Relaxed point defects in ZnAlPSe (Pmn21)

Each is one defect in a periodic cell, named by the atoms that it adds and removes. Nearby atoms may have rearranged, and its site needn't be the most stable one. Unless it was free, the lattice is the bulk crystal's, which may come from another functional.

Zn in place of one P atom (Al12P11Se12Zn13, charge -3), relaxed in r2SCAN+rVV10:
48
Lattice="0 7.8539 -5.559 0 7.8539 5.559 11.7218 0 0" pbc="T T T"
P 1.961 8.832 -4.187
P 5.864 8.789 -4.244
P 9.771 8.837 -4.185
Zn 5.862 10.682 -2.895
Al 1.957 6.96 -2.781
Al 5.862 6.955 -2.779
Al 9.771 6.96 -2.783
Zn 1.941 10.693 -2.821
Zn 9.797 10.701 -2.821
P 0.003 6.903 -1.457
P 3.921 6.919 -1.458
P 7.804 6.922 -1.461
Se 3.934 2.878 -1.362
Se 7.785 2.878 -1.36
Se 3.947 10.834 -1.36
Se 7.783 10.834 -1.365
Se 11.715 2.925 -1.302
Se 0.011 10.805 -1.304
Zn 3.899 5.018 -0.115
Zn 7.822 5.02 -0.12
Zn 11.718 5.035 -0.085
Zn 3.86 12.945 -0.055
Zn 7.863 12.954 -0.064
Al 0.005 0.738 -0.029
Al 3.88 0.859 0.011
Al 7.851 0.865 0.017
Al 0.007 8.759 -0.025
Al 3.906 8.792 -0.03
Al 7.817 8.794 -0.033
Zn 0.001 13.062 0.001
P 1.988 8.797 1.269
P 5.863 8.781 1.288
P 9.739 8.801 1.259
Se 2 4.9 1.36
Se 5.862 4.944 1.393
Se 9.717 4.907 1.361
Se 5.862 12.783 1.426
Se 2.005 12.725 1.536
Se 9.716 12.724 1.534
Zn 5.861 10.626 2.677
Al 1.893 6.955 2.794
Al 5.862 6.962 2.812
Al 9.828 6.965 2.789
Zn 1.91 10.576 2.755
Zn 9.799 10.573 2.751
Zn 11.718 6.87 4.034
P 3.916 6.908 4.07
P 7.807 6.925 4.069

Zn in place of one P atom (Al12P11Se12Zn13, charge +4, atomic moments summing to 0.4 μB), relaxed in r2SCAN+rVV10:
48
Lattice="0 7.8539 -5.559 0 7.8539 5.559 11.7218 0 0" pbc="T T T"
P 2.001 8.768 -4.232
P 5.861 8.781 -4.211
P 9.72 8.764 -4.234
Al 1.978 6.945 -2.751
Al 5.86 6.939 -2.766
Al 9.743 6.942 -2.752
Zn 2.029 10.614 -2.818
Zn 5.861 10.632 -2.847
Zn 9.693 10.605 -2.811
P -0.001 6.878 -1.502
Se 0.002 2.972 -1.387
P 3.908 6.894 -1.431
P 7.813 6.894 -1.432
Se 0.001 10.782 -1.42
Se 3.95 2.943 -1.324
Se 7.773 2.941 -1.327
Se 3.922 10.772 -1.328
Se 7.799 10.769 -1.324
Zn 3.956 5.042 -0.064
Zn 7.758 5.04 -0.066
Al 0.003 8.74 -0.131
Zn 3.98 12.862 -0.09
Zn 7.743 12.861 -0.089
Al 3.951 0.935 0.005
Al 7.77 0.934 0.003
Zn 11.712 5.189 0.026
Al 4.005 8.748 -0.034
Al 7.718 8.746 -0.031
Al 0.001 1.211 0.259
Zn 0.002 12.367 0.341
P 1.912 8.845 1.32
P 9.816 8.838 1.322
Se 1.944 4.869 1.432
Se 9.763 4.859 1.432
P 5.861 8.79 1.381
Se 2.034 12.797 1.421
Se 5.861 12.772 1.444
Se 9.69 12.793 1.421
Se 5.857 4.893 1.464
Al 2.323 6.898 2.557
Al 9.391 6.893 2.552
Zn 2.099 10.74 2.732
Zn 5.861 10.682 2.699
Zn 9.626 10.735 2.733
Al 5.859 6.914 2.783
Zn 0.004 8.568 2.899
P 3.939 6.906 4.159
P 7.78 6.904 4.157

Zn in place of one P atom (Al12P11Se12Zn13, charge -2, atomic moments summing to 0.5 μB), relaxed in r2SCAN+rVV10:
48
Lattice="0 7.8539 -5.559 0 7.8539 5.559 11.7218 0 0" pbc="T T T"
P 1.924 8.771 -4.213
P 5.829 8.789 -4.247
P 9.717 8.854 -4.148
Zn 5.84 10.675 -2.892
Al 1.97 6.938 -2.757
Al 5.862 6.951 -2.789
Al 9.743 6.969 -2.754
Zn 1.902 10.645 -2.845
Zn 9.814 10.744 -2.801
P 3.932 6.922 -1.452
P 11.717 6.907 -1.457
Se 3.941 2.858 -1.369
Se 7.803 2.91 -1.351
P 7.787 6.917 -1.443
Se 3.912 10.805 -1.374
Se 7.773 10.845 -1.38
Se 11.693 2.833 -1.29
Se 0.022 10.895 -1.284
Zn 3.936 5.004 -0.146
Zn 7.832 5.032 -0.083
Zn 11.707 5.005 -0.107
Zn 3.895 12.91 -0.066
Zn 7.87 12.96 -0.084
Al 3.86 0.84 -0.003
Al 7.811 0.897 0.022
Al 0.011 8.794 -0.041
Al 3.91 8.787 -0.017
Al 7.796 8.81 -0.046
Al 11.622 0.634 0.054
Zn 0.122 13.221 0.158
P 9.733 8.87 1.225
Se 2.013 4.831 1.305
P 1.977 8.763 1.276
P 5.864 8.794 1.297
Se 5.861 4.935 1.398
Se 9.746 4.961 1.399
Se 5.891 12.778 1.415
Se 9.75 12.775 1.5
Se 2.057 12.693 1.573
Al 1.963 6.843 2.704
Zn 5.881 10.64 2.683
Zn 9.797 10.629 2.733
Al 5.865 6.96 2.794
Al 9.779 7.085 2.757
Zn 1.906 10.523 2.783
Zn 0.023 6.838 3.948
P 3.922 6.878 4.063
P 7.804 6.954 4.074

Al in place of one Se atom (Al13P12Se11Zn12, charge +1), relaxed in r2SCAN+rVV10:
48
Lattice="0 7.8539 -5.559 0 7.8539 5.559 11.7218 0 0" pbc="T T T"
P 1.947 8.736 -4.229
P 5.86 8.803 -4.212
P 9.785 8.784 -4.199
Zn 9.421 10.719 -3.06
Zn 2.298 10.633 -3.046
Al 1.955 6.871 -2.773
Al 5.857 6.938 -2.767
Zn 5.853 10.663 -2.836
Al 9.76 6.914 -2.746
P 0.005 6.731 -1.484
P 3.904 6.882 -1.453
Se 0.007 2.929 -1.369
P 7.806 6.913 -1.446
Se 3.895 2.932 -1.347
Se 7.835 2.935 -1.349
Se 3.907 10.789 -1.289
Se 7.808 10.818 -1.298
Al 11.713 10.816 -1.12
Zn 11.649 13.03 -0.2
Zn 0.004 4.952 -0.05
Zn 3.913 5.034 -0.052
Zn 7.791 5.047 -0.078
Al 0.053 8.525 -0.051
Al 3.924 0.906 0.001
Al 7.809 0.919 0.017
Al 11.719 0.97 0.01
Al 3.919 8.714 0.015
Al 7.826 8.745 0.014
Zn 3.896 12.942 -0.029
Zn 7.809 12.96 -0.032
P 1.971 8.771 1.315
P 5.872 8.802 1.326
P 9.805 8.817 1.274
Se 9.77 4.979 1.44
Se 1.912 12.752 1.375
Se 5.855 12.77 1.439
Se 9.766 12.792 1.416
Se 1.934 4.926 1.476
Se 5.862 4.92 1.451
Zn 1.957 10.651 2.683
Zn 5.863 10.65 2.727
Zn 9.78 10.666 2.686
Al 1.969 6.981 2.825
Al 5.872 6.965 2.791
Al 9.767 7.027 2.798
P 3.926 6.914 4.115
P 7.822 6.937 4.114
P 11.72 7.057 4.085

Al in place of one Se atom (Al13P12Se11Zn12, charge +3), relaxed in r2SCAN+rVV10:
48
Lattice="0 7.8539 -5.559 0 7.8539 5.559 11.7218 0 0" pbc="T T T"
P 1.951 8.716 -4.228
P 9.77 8.715 -4.223
P 5.862 8.773 -4.196
Zn 2.132 10.562 -2.907
Zn 9.603 10.562 -2.9
Al 5.859 6.912 -2.771
Zn 5.864 10.609 -2.812
Al 1.999 6.895 -2.742
Al 9.719 6.893 -2.74
Al -0.001 12.234 -2.39
P 11.72 6.867 -1.493
P 3.92 6.875 -1.421
P 7.797 6.87 -1.419
Se 0.001 2.86 -1.333
Se 3.911 2.895 -1.332
Se 7.813 2.894 -1.333
Se 3.896 10.776 -1.309
Se 7.831 10.773 -1.311
Zn 4.055 4.988 -0.123
Zn 7.661 4.984 -0.12
Zn 11.72 4.983 -0.148
Zn 3.946 12.899 -0.057
Zn 7.776 12.897 -0.059
Al 3.937 0.889 0.03
Al 7.788 0.886 0.029
Al 3.937 8.728 0.004
Al 7.788 8.724 0.004
Al 11.719 0.877 0.051
Al 0.002 8.402 0.211
Zn -0.001 13.116 0.23
P 1.973 8.831 1.318
P 5.863 8.785 1.334
P 9.753 8.827 1.318
Se 1.997 12.727 1.45
Se 5.862 12.739 1.448
Se 1.922 4.923 1.466
Se 5.856 4.88 1.499
Se 9.791 4.916 1.457
Se 9.722 12.725 1.451
Zn 5.862 10.632 2.719
Al 2.043 7.011 2.797
Al 5.864 6.953 2.788
Al 9.685 7.005 2.792
Zn 1.958 10.639 2.767
Zn 9.767 10.636 2.767
P 0.004 6.845 4.045
P 3.935 6.901 4.135
P 7.795 6.899 4.133

Al in place of one Se atom (Al13P12Se11Zn12, charge +5), relaxed in r2SCAN+rVV10:
48
Lattice="0 7.8539 -5.559 0 7.8539 5.559 11.7218 0 0" pbc="T T T"
P 1.853 8.829 -4.23
P 9.862 8.812 -4.248
P 5.861 8.819 -4.135
Zn 9.236 10.626 -2.968
Zn 2.524 10.658 -2.988
Zn 5.872 10.668 -2.75
Al 5.86 6.944 -2.719
Al 2.002 6.962 -2.694
Al 9.719 6.957 -2.701
P 11.719 7.098 -1.49
P 3.914 6.933 -1.388
P 7.808 6.926 -1.39
Se -0.001 2.893 -1.279
Se 3.95 2.958 -1.285
Se 7.773 2.956 -1.287
Se 3.947 10.811 -1.187
Se 7.793 10.798 -1.185
Al 0.002 0.658 -0.174
Zn 11.709 5.235 -0.232
Zn 4.021 5.048 -0.067
Zn 7.689 5.044 -0.07
Al 7.75 0.949 0.018
Al 3.969 0.953 0.021
Zn 3.943 12.958 0.048
Zn 7.781 12.953 0.045
Al 3.943 8.727 0.087
Al 7.779 8.716 0.091
Zn 0.003 13.135 0.305
Al 0 8.466 0.36
Al 0.004 2.929 1.24
Se 9.839 4.845 1.441
Se 1.877 4.864 1.429
P 1.991 8.808 1.43
P 5.859 8.795 1.414
P 9.731 8.798 1.433
Se 5.858 4.924 1.539
Se 1.986 12.77 1.538
Se 5.864 12.777 1.512
Se 9.739 12.763 1.535
Zn 5.862 10.667 2.738
Zn 2.065 10.662 2.81
Zn 9.656 10.657 2.807
Al 2.011 6.941 2.871
Al 9.709 6.932 2.873
Al 5.859 6.968 2.866
P 0 6.666 4.054
P 3.908 6.909 4.2
P 7.808 6.906 4.2

Al in place of one Se atom (Al13P12Se11Zn12, charge -1), relaxed in r2SCAN+rVV10:
48
Lattice="0 7.8539 -5.559 0 7.8539 5.559 11.7218 0 0" pbc="T T T"
P 1.918 8.67 -4.282
P 9.706 8.813 -4.267
P 5.817 8.791 -4.236
Zn 9.873 10.767 -3.027
Al 1.95 6.884 -2.761
Al 5.812 6.957 -2.764
Zn 5.795 10.645 -2.822
Al 9.737 7.057 -2.7
Zn 1.637 10.166 -2.562
P 0.015 6.904 -1.432
P 3.88 6.883 -1.394
P 7.751 7.009 -1.44
Se 7.799 10.834 -1.409
Se 3.892 2.926 -1.315
Se 7.807 2.941 -1.346
Se 11.711 2.946 -1.328
Se 3.813 10.724 -1.336
Al 11.424 11.048 -1.247
Zn 7.719 5.107 -0.135
Al 0.299 8.818 -0.078
Zn 7.836 12.932 -0.103
Al 3.882 0.874 -0.002
Al 7.773 0.895 -0.012
Al 11.665 0.892 -0.012
Zn 3.781 5.02 0.03
Zn 0.013 5.062 -0.026
Al 7.859 8.855 0.005
Zn 3.883 12.844 -0.044
Al 3.962 8.741 0.056
Zn 11.605 12.959 0.104
P 9.901 8.906 1.212
Se 9.667 5.038 1.304
Se 5.809 4.913 1.431
P 2.062 8.704 1.436
P 5.918 8.819 1.354
Se 5.864 12.781 1.431
Se 1.952 12.734 1.475
Se 1.854 4.75 1.588
Se 9.659 12.887 1.565
Al 9.798 7.024 2.705
Zn 1.937 10.615 2.739
Zn 5.846 10.675 2.74
Zn 9.782 10.689 2.696
Al 1.938 6.837 2.845
Al 5.858 6.94 2.777
P 7.831 6.939 4.049
P 3.92 6.854 4.128
P 11.683 6.912 4.121

Al in place of one Se atom (Al13P12Se11Zn12, charge -3), relaxed in r2SCAN+rVV10:
48
Lattice="0 7.8539 -5.559 0 7.8539 5.559 11.7218 0 0" pbc="T T T"
P 1.98 8.772 -4.309
P 5.861 8.803 -4.281
P 9.741 8.785 -4.303
Al 1.946 7.012 -2.754
Al 5.861 6.992 -2.788
Al 9.781 7.019 -2.753
Zn 1.747 10.558 -2.799
Zn 5.859 10.623 -2.807
Zn 9.971 10.577 -2.799
P 3.926 6.977 -1.459
P 7.797 6.989 -1.458
Se 3.901 2.922 -1.36
Se 7.825 2.932 -1.36
Se 0.003 2.958 -1.35
P 0.004 6.917 -1.433
Se 3.922 10.766 -1.361
Se 7.797 10.797 -1.362
Al 11.72 10.9 -1.284
Zn 0.001 5.077 -0.065
Zn 3.884 5.094 -0.11
Zn 7.834 5.104 -0.109
Zn 0.003 12.888 -0.083
Al 3.903 0.858 -0.041
Al 7.82 0.867 -0.042
Al 11.719 0.903 -0.033
Al 0.007 8.835 -0.021
Al 3.895 8.795 0.035
Al 7.833 8.814 0.03
Zn 3.88 12.844 -0.047
Zn 7.841 12.862 -0.036
P 5.864 8.786 1.344
Se 1.992 4.908 1.383
Se 5.859 4.893 1.385
Se 9.729 4.918 1.38
P 1.971 8.731 1.375
P 9.758 8.742 1.371
Se 1.979 12.828 1.504
Se 5.859 12.78 1.465
Se 9.747 12.837 1.505
Zn 1.926 10.645 2.666
Zn 5.863 10.644 2.728
Zn 9.8 10.653 2.666
Al 1.954 6.893 2.796
Al 5.863 6.899 2.759
Al 9.763 6.901 2.793
P 3.934 6.84 4.098
P 7.788 6.848 4.099
P 11.717 6.943 4.103

Al in place of one Se atom (Al13P12Se11Zn12, charge +4, atomic moments summing to 0.4 μB), relaxed in r2SCAN+rVV10:
48
Lattice="0 7.8539 -5.559 0 7.8539 5.559 11.7218 0 0" pbc="T T T"
P 1.966 8.693 -4.231
P 9.757 8.685 -4.232
P 5.862 8.769 -4.183
Zn 9.394 10.54 -2.999
Zn 2.329 10.55 -3.002
Al 5.862 6.905 -2.768
Zn 5.864 10.591 -2.785
Al 2.006 6.879 -2.733
Al 9.716 6.874 -2.733
P 0 6.877 -1.497
P 3.923 6.873 -1.418
P 7.799 6.869 -1.416
Se 0.002 2.855 -1.348
Se 3.909 2.88 -1.33
Se 7.816 2.874 -1.33
Se 3.913 10.774 -1.275
Se 7.812 10.769 -1.272
Zn 0 4.976 -0.202
Zn 4.129 4.975 -0.171
Zn 7.588 4.969 -0.172
Al 3.955 0.871 0.024
Al 7.769 0.864 0.023
Al 3.946 8.711 0.016
Al 7.779 8.705 0.019
Zn 3.954 12.895 -0.027
Zn 7.765 12.892 -0.025
Al 0 0.934 0.09
Al 0.002 8.365 0.244
Zn 11.721 13.179 0.279
P 1.978 8.829 1.32
P 5.862 8.776 1.348
P 9.747 8.822 1.321
Se 1.912 4.912 1.485
Se 5.859 4.856 1.51
Se 9.81 4.901 1.486
Se 1.997 12.719 1.453
Se 5.859 12.729 1.472
Se 9.723 12.714 1.454
Zn 5.862 10.621 2.727
Al 5.861 6.938 2.781
Al 2.08 7.046 2.819
Al 9.644 7.038 2.818
Zn 1.969 10.639 2.764
Zn 9.756 10.632 2.765
Al 0.001 4.684 3.016
P 0.002 6.878 4.053
P 3.954 6.876 4.149
P 7.77 6.871 4.148

Al in place of one Se atom (Al13P12Se11Zn12, charge -2, atomic moments summing to 0.4 μB), relaxed in r2SCAN+rVV10:
48
Lattice="0 7.8539 -5.559 0 7.8539 5.559 11.7218 0 0" pbc="T T T"
P 1.962 8.747 -4.303
P 9.765 8.773 -4.291
P 5.86 8.814 -4.244
Zn 1.527 10.603 -2.978
Zn 10.192 10.67 -3.004
Al 1.958 6.976 -2.756
Al 5.858 6.971 -2.789
Zn 5.859 10.634 -2.758
Al 9.768 7.007 -2.737
Se 7.819 2.929 -1.353
P 0.008 6.902 -1.447
P 3.924 6.949 -1.446
P 7.791 6.967 -1.446
Se 3.808 10.766 -1.398
Se 7.912 10.784 -1.404
Se 0.006 2.936 -1.341
Se 3.906 2.926 -1.348
Al 11.711 10.88 -1.135
Zn 0.012 5.065 -0.093
Zn 3.911 5.071 -0.084
Zn 7.795 5.078 -0.103
Zn 3.883 12.83 -0.055
Zn 7.834 12.843 -0.061
Zn 11.676 12.941 -0.05
Al 0 0.867 -0.048
Al 3.914 0.878 -0.016
Al 7.812 0.888 -0.01
Al 0.027 8.74 0.037
Al 3.896 8.798 0.016
Al 7.841 8.816 0.015
P 5.869 8.805 1.323
Se 1.974 4.928 1.385
Se 5.862 4.902 1.426
Se 9.743 4.956 1.358
P 1.99 8.733 1.389
P 9.758 8.76 1.375
Se 5.861 12.765 1.446
Se 1.967 12.811 1.488
Se 9.73 12.842 1.512
Zn 5.86 10.647 2.725
Zn 1.935 10.65 2.687
Zn 9.797 10.666 2.688
Al 1.976 6.902 2.815
Al 5.867 6.934 2.767
Al 9.75 6.924 2.799
P 3.942 6.856 4.122
P 7.793 6.871 4.12
P 11.717 6.928 4.079

Al in place of one Zn atom (Al13P12Se12Zn11, charge +1), relaxed in r2SCAN+rVV10:
48
Lattice="0 7.8539 -5.559 0 7.8539 5.559 11.7218 0 0" pbc="T T T"
P 1.954 8.812 -4.233
P 5.861 8.803 -4.241
P 9.767 8.812 -4.233
Zn 1.991 10.68 -2.862
Zn 9.728 10.68 -2.862
Al 1.952 6.984 -2.766
Al 5.86 6.958 -2.787
Al 9.768 6.985 -2.765
Zn 5.859 10.651 -2.849
P -0.001 6.925 -1.456
P 3.907 6.904 -1.463
P 7.813 6.905 -1.463
Se -0.001 2.935 -1.351
Se 3.905 2.942 -1.359
Se 7.817 2.942 -1.358
Se 0 10.811 -1.338
Se 3.908 10.78 -1.344
Se 7.812 10.78 -1.344
Zn 0 5.061 -0.067
Zn 3.916 5.051 -0.069
Zn 7.803 5.051 -0.069
Zn 3.944 12.898 -0.095
Zn 7.775 12.898 -0.096
Al 0 0.926 0.026
Al 3.911 0.917 0
Al 7.81 0.917 -0.001
Al -0.001 8.742 0.036
Al 3.911 8.745 0.002
Al 7.81 8.746 0.003
Al 0 12.857 -0.034
P 1.955 8.784 1.331
P 5.861 8.79 1.322
P 9.766 8.784 1.333
Se 1.951 4.927 1.423
Se 5.86 4.915 1.432
Se 9.768 4.925 1.422
Se 1.932 12.775 1.41
Se 5.859 12.769 1.435
Se 9.788 12.778 1.409
Zn 1.953 10.62 2.732
Zn 5.861 10.643 2.71
Zn 9.769 10.624 2.73
Al 1.974 6.934 2.786
Al 5.861 6.947 2.777
Al 9.746 6.933 2.786
P 3.912 6.917 4.11
P 7.809 6.916 4.11
P 11.72 6.887 4.132

Se in place of one P atom (Al24P23Se25Zn24, charge +1), relaxed in r2SCAN+rVV10:
96
Lattice="0 7.8539 -11.1181 0 -7.8539 -11.1181 -11.7218 7.8539 0" pbc="T T T"
P -1.956 0.935 -20.914
Se -5.856 4.914 -20.797
Zn -5.855 2.795 -19.525
Zn -1.981 2.781 -19.52
Al -9.766 6.949 -19.447
P 0 -0.946 -18.132
P -7.814 6.908 -18.129
Se -7.808 2.934 -18.021
Se -3.913 2.93 -18.016
Se -0.002 2.921 -18.041
Zn -0.004 -2.792 -16.731
Al -3.906 0.897 -16.671
Al 0.001 0.889 -16.665
Zn -7.812 5.05 -16.741
Zn -3.924 5.036 -16.742
Al -7.815 8.754 -16.673
P -5.857 0.941 -15.351
P -1.952 0.941 -15.354
P -9.767 8.797 -15.354
Se -1.957 -2.933 -15.241
Se -9.767 4.921 -15.244
Se -5.862 4.915 -15.239
Se -1.978 4.92 -15.226
Zn -9.763 2.818 -13.955
Zn -5.855 2.798 -13.961
Al -5.865 -0.905 -13.893
Al -1.958 -0.903 -13.894
Zn -1.955 2.782 -13.944
Al -5.859 6.948 -13.896
Al -9.763 6.951 -13.895
Al -1.951 6.953 -13.875
Zn -9.763 10.641 -13.946
P -7.813 -0.946 -12.569
P -3.91 -0.943 -12.577
P 0 -0.943 -12.583
P -7.811 6.913 -12.576
P -3.909 6.909 -12.575
Se -11.72 2.931 -12.46
Se -7.811 2.932 -12.461
Se -3.908 2.938 -12.456
Se -11.719 10.795 -12.455
Se -7.809 10.788 -12.461
Zn -3.921 -2.807 -11.197
Zn -0.007 -2.799 -11.204
Zn -7.805 5.049 -11.195
Zn -3.921 5.057 -11.178
Zn -0.007 5.058 -11.172
Zn -7.81 12.902 -11.179
Al -11.72 0.903 -11.106
Al -7.813 0.901 -11.113
Al -3.916 0.903 -11.123
Al -0.001 0.899 -11.132
Al -7.804 8.758 -11.121
Al -3.909 8.751 -11.113
P -9.765 0.938 -9.793
P -5.859 0.939 -9.795
P -1.95 0.956 -9.798
P -9.773 8.811 -9.802
P -5.86 8.791 -9.793
Se -1.951 -2.948 -9.684
Se -9.778 4.908 -9.686
Se -5.87 4.915 -9.677
Se -1.962 4.923 -9.681
Se -9.768 12.776 -9.682
Al -2.067 -0.91 -8.412
Zn -9.746 2.789 -8.4
Zn -5.854 2.795 -8.406
Zn -1.977 2.818 -8.405
Al -9.655 6.945 -8.415
Zn -9.747 10.669 -8.407
Al -5.874 -0.907 -8.34
Al -5.849 6.946 -8.338
Al -1.954 6.95 -8.329
Se 0 -0.957 -7.004
P -3.921 -0.947 -7.001
P -7.804 6.908 -7.001
P -3.907 6.908 -7.012
Se -7.806 2.932 -6.902
Se -3.91 2.938 -6.896
Se 0 2.935 -6.916
Al -3.92 0.915 -5.555
Zn -7.798 5.037 -5.625
Zn -3.912 5.057 -5.616
Al -7.801 8.77 -5.555
Zn -0.006 -2.97 -5.502
Al -0.001 1.013 -5.47
P -5.864 0.941 -4.235
P -1.968 0.943 -4.225
P -9.754 8.798 -4.226
Se -9.749 4.924 -4.114
Se -5.861 4.916 -4.118
Zn -5.854 2.796 -2.844
Zn -1.957 2.814 -2.834
Al -9.769 6.955 -2.756
P 0.001 -0.941 -1.449
Se -3.907 2.929 -1.34

P in place of one Se atom (Al24P25Se23Zn24, charge -1), relaxed in r2SCAN+rVV10:
96
Lattice="0 7.8539 -11.1181 0 -7.8539 -11.1181 -11.7218 7.8539 0" pbc="T T T"
P -1.957 0.962 -20.902
Se -5.865 4.919 -20.797
Zn -5.848 2.796 -19.514
Zn -1.808 2.779 -19.418
Al -9.778 6.967 -19.448
P -0.001 -0.925 -18.123
P -7.814 6.919 -18.128
Se -7.82 2.931 -18.023
Se -3.907 2.926 -18.03
P -11.72 10.779 -18.017
Zn -0.008 -2.784 -16.748
Al -3.9 0.917 -16.667
Al 0 1.003 -16.726
Zn -3.887 5.032 -16.747
Zn -7.817 5.053 -16.744
Al -7.824 8.774 -16.667
P -5.865 0.937 -15.356
P -1.947 0.938 -15.354
P -9.776 8.794 -15.352
Se -1.934 4.933 -15.251
Se -1.955 -2.934 -15.234
Se -9.774 4.923 -15.239
Se -5.858 4.921 -15.247
Zn -9.77 2.805 -13.959
Zn -5.855 2.799 -13.968
Zn -1.956 2.813 -13.99
Zn -9.764 10.667 -13.985
Al -5.862 -0.905 -13.891
Al -1.955 -0.892 -13.894
Al -5.863 6.948 -13.892
Al -1.954 6.94 -13.895
Al -9.769 6.962 -13.894
P -7.812 -0.937 -12.57
P -3.909 -0.944 -12.57
P -0.001 -0.944 -12.571
P -7.814 6.91 -12.57
P -3.91 6.916 -12.572
Se -11.72 2.941 -12.453
Se -7.807 2.932 -12.462
Se -3.906 2.933 -12.462
Se -0.001 2.936 -12.471
Se -7.811 10.785 -12.464
Zn -3.896 -2.798 -11.167
Zn -0.003 -2.789 -11.153
Zn -7.827 5.051 -11.172
Zn -3.908 5.054 -11.184
Zn -0.007 5.055 -11.188
Zn -7.815 12.904 -11.186
Al -0.001 -6.95 -11.095
Al -7.824 0.905 -11.101
Al -3.903 0.902 -11.111
Al -0.001 0.906 -11.119
Al -7.819 8.756 -11.111
Al -3.898 8.757 -11.102
P -5.858 0.942 -9.795
P -1.95 0.937 -9.791
P -9.765 0.961 -9.783
P -9.773 8.794 -9.792
P -5.864 8.795 -9.796
Se -1.961 -2.95 -9.669
Se -9.762 4.905 -9.672
Se -5.86 4.918 -9.679
Se -1.956 4.925 -9.678
Se -9.771 12.78 -9.683
Zn -5.863 2.795 -8.393
Zn -1.944 2.8 -8.404
Zn -9.776 10.659 -8.408
Al -5.861 -0.902 -8.329
Al -1.94 -0.92 -8.335
Zn -9.913 2.779 -8.302
Al -9.783 6.936 -8.337
Al -5.863 6.952 -8.331
Al -1.945 6.968 -8.331
P 0 -0.959 -7.001
P -3.904 -0.948 -7.014
P -7.819 6.909 -7.016
P -3.909 6.919 -7.012
Se -7.812 2.93 -6.913
Se -3.897 2.933 -6.899
Se -11.72 10.787 -6.892
Zn -11.716 4.909 -5.743
Al -3.902 0.897 -5.553
Al 0 0.885 -5.559
Zn -7.833 5.037 -5.63
Zn -3.911 5.06 -5.623
Al -7.821 8.752 -5.554
P -5.859 0.936 -4.237
P -1.951 0.941 -4.231
P -9.772 8.796 -4.229
Se -9.783 4.933 -4.13
Se -5.866 4.921 -4.126
Zn -5.854 2.798 -2.849
Zn -1.95 2.799 -2.836
Al -9.768 6.941 -2.775
P -0.001 -0.935 -1.453
Se -3.911 2.934 -1.338

Zn in place of one Al atom (Al23P24Se24Zn25, charge -1), relaxed in r2SCAN+rVV10:
96
Lattice="0 7.8539 -11.1181 0 -7.8539 -11.1181 -11.7218 7.8539 0" pbc="T T T"
P -1.962 0.938 -20.915
Se -5.857 4.922 -20.807
Zn -5.858 2.798 -19.527
Zn -1.963 2.773 -19.539
Al -9.756 6.981 -19.461
P 0.001 -0.935 -18.142
P -7.805 6.911 -18.127
Se -7.812 2.931 -18.019
Se -3.917 2.94 -18.016
Se 0 2.939 -18.029
Zn -0.003 -2.787 -16.747
Al -3.911 0.907 -16.673
Al 0 0.908 -16.684
Zn -7.811 5.053 -16.742
Zn -3.922 5.058 -16.746
Al -7.81 8.761 -16.675
P -1.953 0.945 -15.357
P -9.768 8.797 -15.359
P -5.86 0.943 -15.347
Se -9.765 4.928 -15.251
Se -1.967 4.921 -15.259
Se -1.961 -2.928 -15.25
Se -5.864 4.92 -15.233
Zn -1.948 2.811 -13.972
Zn -9.771 10.66 -13.972
Al -5.866 -0.902 -13.884
Al -1.951 -0.902 -13.899
Zn -9.808 2.812 -13.934
Zn -5.86 2.798 -13.949
Al -1.93 6.945 -13.883
Al -9.771 6.952 -13.898
Al -5.856 6.952 -13.885
P -7.818 -0.933 -12.573
P -3.903 -0.941 -12.574
P -0.001 -0.93 -12.576
P -7.818 6.916 -12.575
P -3.904 6.921 -12.576
Se -0.001 -4.904 -12.462
Se -7.812 2.928 -12.461
Se -3.897 2.934 -12.459
Se -11.72 10.789 -12.464
Se -7.818 10.785 -12.465
Zn -3.896 -2.813 -11.192
Zn -0.006 -2.819 -11.22
Zn -7.824 5.046 -11.191
Zn -3.902 5.066 -11.185
Zn -11.72 12.936 -11.207
Zn -7.82 12.911 -11.188
Zn -11.72 0.859 -11.089
Al -7.826 0.902 -11.087
Al -3.896 0.902 -11.111
Al 0 0.909 -11.121
Al -7.826 8.758 -11.111
Al -3.896 8.754 -11.089
P -9.759 0.941 -9.793
P -5.845 0.94 -9.798
P -1.946 0.947 -9.789
P -9.776 8.8 -9.79
P -5.876 8.795 -9.799
Se -1.948 -2.931 -9.682
Se -9.776 4.927 -9.687
Se -5.864 4.924 -9.686
Se -1.95 4.932 -9.684
Se -9.77 12.783 -9.683
Zn -9.759 2.782 -8.422
Zn -5.853 2.798 -8.408
Zn -1.954 2.821 -8.412
Zn -9.767 10.669 -8.41
Al -5.859 -0.9 -8.335
Al -1.952 -0.905 -8.335
Al -9.769 6.948 -8.335
Al -5.863 6.956 -8.334
Al -1.964 6.981 -8.343
P -3.907 -0.933 -7.014
P 0 -0.933 -7.012
P -7.815 6.92 -7.012
P -3.916 6.914 -7.009
Se -7.801 2.939 -6.902
Se -3.906 2.935 -6.898
Se 0.001 2.937 -6.904
Zn -0.006 -2.802 -5.629
Zn -7.81 5.053 -5.63
Zn -3.916 5.06 -5.62
Al -3.9 0.905 -5.544
Al -11.72 8.762 -5.543
Al -7.821 8.76 -5.542
P -5.861 0.942 -4.232
P -1.952 0.945 -4.227
P -9.768 8.806 -4.223
Se -9.762 4.918 -4.14
Se -5.865 4.921 -4.117
Zn -5.851 2.799 -2.837
Zn -1.909 2.804 -2.823
Al -9.789 6.946 -2.767
P -11.72 6.912 -1.473
Se -3.904 2.925 -1.346
